Relaxed structures: P4/nmm BiOI(001) on F-43m BP(100)

5 cells of BiOI(001) on 8 of BP(100), with [2-10] along [001]; the film is strained by +1.4% and +1.4% in the plane and +1.0% along its normal. The learned potential PET-MAD placed the film on the substrate, for up to three pairs of terminations. DFT then relaxed up to 6 Å on each side of the interface, with the rest of the substrate held and the rest of the film rigid, and the same atoms of each slab alone.

The interface (80 B, 20 Bi, 20 I, 20 O and 80 P atoms), relaxed in r2SCAN+rVV10:
220
Lattice="6.4021 6.4021 0 -6.4021 6.4021 0 0 0 56" pbc="T T F"
P 0.001 4.794 7.36
P -3.2 7.995 7.36
P 3.202 7.995 7.36
P 0.001 11.196 7.36
B -1.128 4.801 8.83
B 1.129 4.803 8.833
B -4.329 8.002 8.83
B -2.072 8.004 8.833
B 2.073 8.002 8.83
B 4.33 8.004 8.833
B -1.128 11.203 8.83
B 1.129 11.205 8.833
P -1.6 3.201 9.809
P 1.602 3.201 9.807
P -4.801 6.402 9.809
P -1.599 6.402 9.807
P 1.602 6.402 9.809
P 4.803 6.402 9.807
P -1.599 9.603 9.809
P 1.602 9.603 9.807
B 0.001 0.044 10.963
B -3.2 3.245 10.963
B 0.001 3.156 10.964
B 3.202 3.245 10.963
B -3.2 6.357 10.964
B 0.001 6.446 10.963
B 3.202 6.357 10.964
B 0.001 9.558 10.964
P 0 1.599 12.114
P -3.201 4.801 12.114
P 0.001 4.801 12.076
P 3.201 4.801 12.114
P -3.2 8.002 12.076
P 0 8.002 12.114
P 3.202 8.002 12.076
P 0.001 11.203 12.076
B -1.601 1.601 13.226
B 1.6 1.601 13.226
B -4.802 4.802 13.226
B -1.6 4.802 13.226
B 1.601 4.802 13.226
B 4.802 4.802 13.226
B -1.601 8.003 13.226
B 1.601 8.003 13.226
P -1.601 3.201 14.358
P 1.6 3.201 14.358
P -4.802 6.402 14.358
P -1.601 6.402 14.358
P 1.6 6.402 14.358
P 4.802 6.402 14.358
P -1.601 9.603 14.358
P 1.601 9.603 14.358
B 0 0 15.49
B -3.201 3.201 15.49
B 0 3.201 15.49
B 3.201 3.201 15.49
B -3.201 6.402 15.49
B 0 6.402 15.49
B 3.201 6.402 15.49
B 0 9.603 15.49
P 0 1.601 16.622
P -3.201 4.802 16.622
P 0 4.802 16.622
P 3.201 4.802 16.622
P -3.201 8.003 16.622
P 0 8.003 16.622
P 3.201 8.003 16.622
P 0 11.204 16.622
B -1.601 1.601 17.753
B 1.601 1.601 17.753
B -4.802 4.802 17.753
B -1.6 4.802 17.753
B 1.601 4.802 17.753
B 4.802 4.802 17.753
B -1.601 8.003 17.753
B 1.601 8.003 17.753
P -1.601 3.201 18.885
P 1.6 3.201 18.885
P -4.802 6.402 18.885
P -1.601 6.402 18.885
P 1.6 6.402 18.885
P 4.802 6.402 18.885
P -1.601 9.603 18.885
P 1.601 9.603 18.885
B 0 0 20.017
B -3.201 3.201 20.017
B 0 3.201 20.017
B 3.201 3.201 20.017
B -3.201 6.402 20.017
B 0 6.402 20.017
B 3.201 6.402 20.017
B 0 9.603 20.017
P 0 1.601 21.149
P -3.201 4.802 21.149
P 0 4.802 21.149
P 3.201 4.802 21.149
P -3.201 8.003 21.149
P 0 8.003 21.149
P 3.201 8.003 21.149
P 0 11.204 21.149
B -1.601 1.601 22.28
B 1.6 1.601 22.28
B -4.802 4.802 22.28
B -1.6 4.802 22.28
B 1.601 4.802 22.28
B 4.802 4.802 22.28
B -1.601 8.003 22.28
B 1.601 8.003 22.28
P -1.601 3.201 23.412
P 1.6 3.201 23.412
P -4.802 6.402 23.412
P -1.601 6.402 23.412
P 1.6 6.402 23.412
P 4.802 6.402 23.412
P -1.601 9.603 23.412
P 1.601 9.603 23.412
B 0.003 0.011 24.53
B -3.198 3.211 24.528
B 3.198 6.391 24.529
B -0.004 9.593 24.528
B 0.005 3.194 24.561
B 3.196 3.208 24.561
B -3.2 6.395 24.561
B -0.002 6.41 24.561
P 3.199 8.003 25.615
P -0.001 11.203 25.614
P 0.003 1.588 25.704
P -3.198 4.786 25.701
P 0.003 4.802 25.695
P 3.196 4.814 25.704
P -3.206 8.003 25.695
P -0.006 8.018 25.703
B -1.573 4.775 26.847
B -1.632 8.029 26.848
B 1.658 8.031 26.776
B 4.742 7.98 26.774
B -1.544 11.226 26.774
B 1.54 11.176 26.774
B 1.579 4.828 26.859
B -4.783 7.976 26.86
P 4.8 6.402 27.938
P 1.599 9.604 27.949
P -1.614 3.116 27.974
P 1.599 3.202 28.02
P -4.816 6.306 27.974
P -1.602 6.402 27.998
P 1.612 6.497 27.974
P -1.589 9.688 27.974
B -0.01 0.4 28.97
B -0.018 2.726 28.999
B -3.208 3.621 28.971
B 3.216 3.675 28.997
B -3.215 5.927 28.979
B 3.207 6.004 28.97
B 0.01 6.873 28.982
B 0.005 9.187 28.972
P 0.532 1.551 30.324
P -2.632 4.78 30.303
P 2.664 4.852 30.321
P -0.577 8.026 30.299
I -4.223 5.13 33.23
I 4.768 6.411 33.216
I 0.953 7.688 33.235
I -0.344 3.85 33.266
I -2.922 8.967 33.265
Bi 0.915 1.3 35.058
Bi 2.199 5.118 35.059
Bi -1.644 6.411 35.071
Bi 3.485 8.967 35.07
Bi -0.369 10.257 35.07
O -1 1.93 36.262
O 1.562 3.209 36.265
O -2.283 4.492 36.261
O 4.124 4.489 36.263
O 0.281 5.774 36.26
O -3.559 7.047 36.26
O 2.846 7.053 36.26
O -0.996 8.328 36.261
O 1.562 9.612 36.259
O 0.277 12.17 36.259
Bi -0.362 3.849 37.455
Bi -4.204 5.129 37.455
Bi 4.759 6.409 37.455
Bi 0.918 7.69 37.455
Bi -2.923 8.97 37.455
I 0.925 1.29 39.288
I 2.205 5.131 39.288
I -1.636 6.412 39.288
I 3.485 8.973 39.288
I -0.356 10.253 39.288
I -0.356 3.848 42.552
I -4.197 5.128 42.552
I 4.766 6.409 42.552
I 0.924 7.689 42.552
I -2.917 8.97 42.552
Bi 0.916 1.289 44.383
Bi 2.197 5.13 44.383
Bi -1.645 6.411 44.383
Bi 3.477 8.972 44.383
Bi -0.364 10.252 44.383
O -0.999 1.929 45.584
O 1.561 3.208 45.58
O -2.281 4.489 45.58
O 4.123 4.489 45.584
O 0.282 5.77 45.584
O 2.841 7.049 45.58
O -3.559 7.05 45.584
O -1 8.33 45.58
O 1.562 9.611 45.584
O 0.28 12.171 45.58
Bi -0.367 3.847 46.776
Bi -4.208 5.127 46.776
Bi 4.754 6.407 46.776
Bi 0.913 7.688 46.776
Bi -2.928 8.968 46.776
I 0.929 1.29 48.613
I 2.209 5.131 48.613
I -1.632 6.412 48.613
I 3.49 8.972 48.613
I -0.352 10.253 48.613

The strained slab of P4/nmm BiOI(001) alone (20 Bi, 20 I and 20 O atoms), relaxed in r2SCAN+rVV10:
60
Lattice="6.4021 6.4021 0 -6.4021 6.4021 0 0 0 28.8" pbc="T T F"
I -0.362 3.86 6.708
I -4.203 5.138 6.707
I 4.76 6.419 6.709
I 0.921 7.7 6.708
I -2.922 8.982 6.706
Bi 0.901 1.29 8.544
Bi 2.181 5.131 8.545
Bi -1.66 6.413 8.544
Bi 3.461 8.973 8.545
Bi -0.38 10.253 8.544
O -1.01 1.933 9.74
O 1.55 3.215 9.737
O -2.291 4.497 9.737
O 4.111 4.494 9.74
O 0.269 5.774 9.74
O -3.572 7.055 9.74
O 2.831 7.058 9.739
O -1.01 8.339 9.738
O 1.55 9.616 9.74
O 0.27 12.179 9.738
Bi -0.376 3.854 10.936
Bi -4.217 5.135 10.936
Bi 4.746 6.415 10.936
Bi 0.905 7.695 10.936
Bi -2.936 8.976 10.936
I 0.911 1.296 12.769
I 2.192 5.137 12.769
I -1.649 6.417 12.769
I 3.472 8.978 12.769
I -0.369 10.258 12.769
I -0.369 3.853 16.033
I -4.211 5.134 16.033
I 4.752 6.414 16.033
I 0.911 7.695 16.033
I -2.93 8.975 16.033
Bi 0.903 1.295 17.865
Bi 2.184 5.136 17.865
Bi -1.658 6.417 17.865
Bi 3.464 8.977 17.865
Bi -0.377 10.258 17.865
O -1.012 1.934 19.065
O 1.547 3.214 19.061
O -2.294 4.494 19.061
O 4.11 4.495 19.065
O 0.269 5.775 19.065
O -3.573 7.056 19.065
O 2.828 7.055 19.061
O -1.013 8.335 19.061
O 1.549 9.617 19.065
O 0.267 12.177 19.061
Bi -0.38 3.852 20.257
Bi -4.222 5.133 20.257
Bi 4.741 6.413 20.257
Bi 0.9 7.693 20.257
Bi -2.941 8.974 20.257
I 0.916 1.296 22.094
I 2.196 5.137 22.094
I -1.645 6.417 22.094
I 3.476 8.978 22.094
I -0.365 10.258 22.094

The interface (80 B, 20 Bi, 20 I, 20 O and 80 P atoms), relaxed in r2SCAN+rVV10:
220
Lattice="6.4021 6.4021 0 -6.4021 6.4021 0 0 0 53.76" pbc="T T F"
B 3.195 3.197 7.071
B -0.006 6.398 7.071
B 6.396 6.398 7.071
B 3.195 9.599 7.071
P -0.001 1.741 7.346
P 0.002 4.653 7.349
P -3.202 4.942 7.346
P 3.2 4.942 7.346
P -3.199 7.854 7.349
P 3.203 7.854 7.349
P -0.001 8.143 7.346
P 0.002 11.055 7.349
B -1.598 1.602 8.545
B 1.6 1.599 8.542
B -4.799 4.803 8.545
B -1.601 4.8 8.542
B 1.603 4.803 8.545
B 4.801 4.8 8.542
B -1.598 8.004 8.545
B 1.6 8.001 8.542
P -1.596 3.201 9.688
P 1.599 3.201 9.686
P -4.797 6.402 9.688
P -1.602 6.402 9.686
P 1.605 6.402 9.688
P 4.8 6.402 9.686
P -1.596 9.603 9.688
P 1.599 9.603 9.686
B 0 0 10.812
B -3.201 3.201 10.812
B 0.001 3.202 10.813
B 3.201 3.201 10.812
B -3.2 6.403 10.813
B 0 6.402 10.812
B 3.202 6.403 10.813
B 0.001 9.604 10.813
P 0 1.601 11.943
P -3.201 4.802 11.943
P 0 4.802 11.943
P 3.201 4.802 11.943
P -3.201 8.003 11.943
P 0 8.003 11.943
P 3.201 8.003 11.943
P 0 11.204 11.943
B -1.601 1.601 13.075
B 1.6 1.601 13.075
B -4.802 4.802 13.075
B -1.6 4.802 13.075
B 1.601 4.802 13.075
B 4.802 4.802 13.075
B -1.601 8.003 13.075
B 1.601 8.003 13.075
P -1.601 3.201 14.207
P 1.6 3.201 14.207
P -4.802 6.402 14.207
P -1.601 6.402 14.207
P 1.6 6.402 14.207
P 4.802 6.402 14.207
P -1.601 9.603 14.207
P 1.601 9.603 14.207
B 0 0 15.338
B -3.201 3.201 15.338
B 0 3.201 15.338
B 3.201 3.201 15.338
B -3.201 6.402 15.338
B 0 6.402 15.338
B 3.201 6.402 15.338
B 0 9.603 15.338
P 0 1.601 16.47
P -3.201 4.802 16.47
P 0 4.802 16.47
P 3.201 4.802 16.47
P -3.201 8.003 16.47
P 0 8.003 16.47
P 3.201 8.003 16.47
P 0 11.204 16.47
B -1.601 1.601 17.602
B 1.601 1.601 17.602
B -4.802 4.802 17.602
B -1.6 4.802 17.602
B 1.601 4.802 17.602
B 4.802 4.802 17.602
B -1.601 8.003 17.602
B 1.601 8.003 17.602
P -1.601 3.201 18.733
P 1.6 3.201 18.733
P -4.802 6.402 18.733
P -1.601 6.402 18.733
P 1.6 6.402 18.733
P 4.802 6.402 18.733
P -1.601 9.603 18.733
P 1.601 9.603 18.733
B 0 0 19.865
B -3.201 3.201 19.865
B 0 3.201 19.865
B 3.201 3.201 19.865
B -3.201 6.402 19.865
B 0 6.402 19.865
B 3.201 6.402 19.865
B 0 9.603 19.865
P 0 1.601 20.997
P -3.201 4.802 20.997
P 0 4.802 20.997
P 3.201 4.802 20.997
P -3.201 8.003 20.997
P 0 8.003 20.997
P 3.201 8.003 20.997
P 0 11.204 20.997
B -1.601 1.601 22.129
B 1.6 1.601 22.129
B -4.802 4.802 22.129
B -1.6 4.802 22.129
B 1.601 4.802 22.129
B 4.802 4.802 22.129
B -1.601 8.003 22.129
B 1.601 8.003 22.129
P -1.601 3.2 23.26
P 1.602 3.201 23.267
P -4.803 6.402 23.267
P -1.6 6.403 23.26
P 1.606 6.399 23.26
P 4.805 6.398 23.265
P -1.604 9.607 23.265
P 1.595 9.606 23.26
B -0.001 3.193 24.4
B 3.201 3.209 24.41
B -3.201 6.409 24.4
B 0.004 6.405 24.385
B 3.208 6.394 24.401
B -0.008 9.61 24.401
B 3.197 9.599 24.386
B -0.001 12.796 24.409
P -0.01 1.589 25.54
P -3.209 4.797 25.512
P 0.008 4.806 25.512
P -3.191 8.013 25.539
P 0.005 8.008 25.514
P 3.196 7.996 25.514
P 3.211 4.807 25.565
P -0.011 11.198 25.564
B -1.601 4.802 26.618
B 1.6 8.002 26.637
B 1.601 1.6 26.672
B 1.593 4.817 26.678
B 4.801 4.801 26.746
B -1.574 8.029 26.669
B 4.775 7.976 26.669
B 1.607 11.187 26.677
P -1.74 3.216 27.818
P -1.461 6.387 27.818
P 1.471 6.446 27.833
P 1.73 9.559 27.833
P 1.776 3.207 27.891
P -4.977 6.394 27.89
P 4.849 6.441 27.918
P -1.647 9.564 27.919
B 0.014 3.217 28.069
B -3.215 6.386 28.069
B 3.137 6.274 28.624
B 0.065 9.728 28.625
I 2.932 5.444 30.812
I 0.27 10.547 30.817
I -2.26 2.867 31.32
I -0.939 6.718 31.321
I -4.8 7.995 31.281
Bi 0.297 4.142 33.066
Bi -3.497 5.441 33.067
Bi 5.454 6.746 33.074
Bi 1.601 7.992 33.082
Bi -2.253 9.24 33.074
O -0.319 2.211 34.245
O 2.254 3.544 34.233
O -5.453 6.041 34.233
O 0.993 6.086 34.241
O 3.521 7.329 34.227
O -2.88 7.373 34.245
O -0.318 8.658 34.227
O 2.211 9.9 34.241
O -1.599 11.194 34.201
O -1.6 4.793 34.253
Bi -2.243 2.871 35.444
Bi 2.879 5.432 35.444
Bi -0.962 6.712 35.444
Bi -4.803 7.992 35.444
Bi 0.318 10.553 35.444
I 0.325 4.154 37.277
I -3.517 5.434 37.277
I 5.446 6.714 37.277
I 1.605 7.995 37.277
I -2.236 9.275 37.277
I -2.236 2.87 40.54
I 2.885 5.431 40.54
I -0.956 6.711 40.54
I -4.797 7.992 40.54
I 0.325 10.553 40.54
Bi 0.316 4.153 42.372
Bi -3.525 5.433 42.372
Bi 5.438 6.714 42.372
Bi 1.597 7.994 42.372
Bi -2.244 9.274 42.372
O -0.32 2.23 43.568
O 2.243 3.511 43.572
O -1.599 4.792 43.572
O -5.44 6.072 43.572
O 0.961 6.072 43.568
O -2.88 7.352 43.568
O 3.523 7.353 43.572
O -0.318 8.633 43.572
O 2.241 9.913 43.568
O -1.6 11.193 43.568
Bi -2.247 2.869 44.764
Bi 2.874 5.43 44.764
Bi -0.967 6.71 44.764
Bi -4.808 7.99 44.764
Bi 0.313 10.551 44.764
I 0.329 4.153 46.602
I -3.512 5.434 46.602
I 5.451 6.714 46.602
I 1.61 7.995 46.602
I -2.232 9.275 46.602
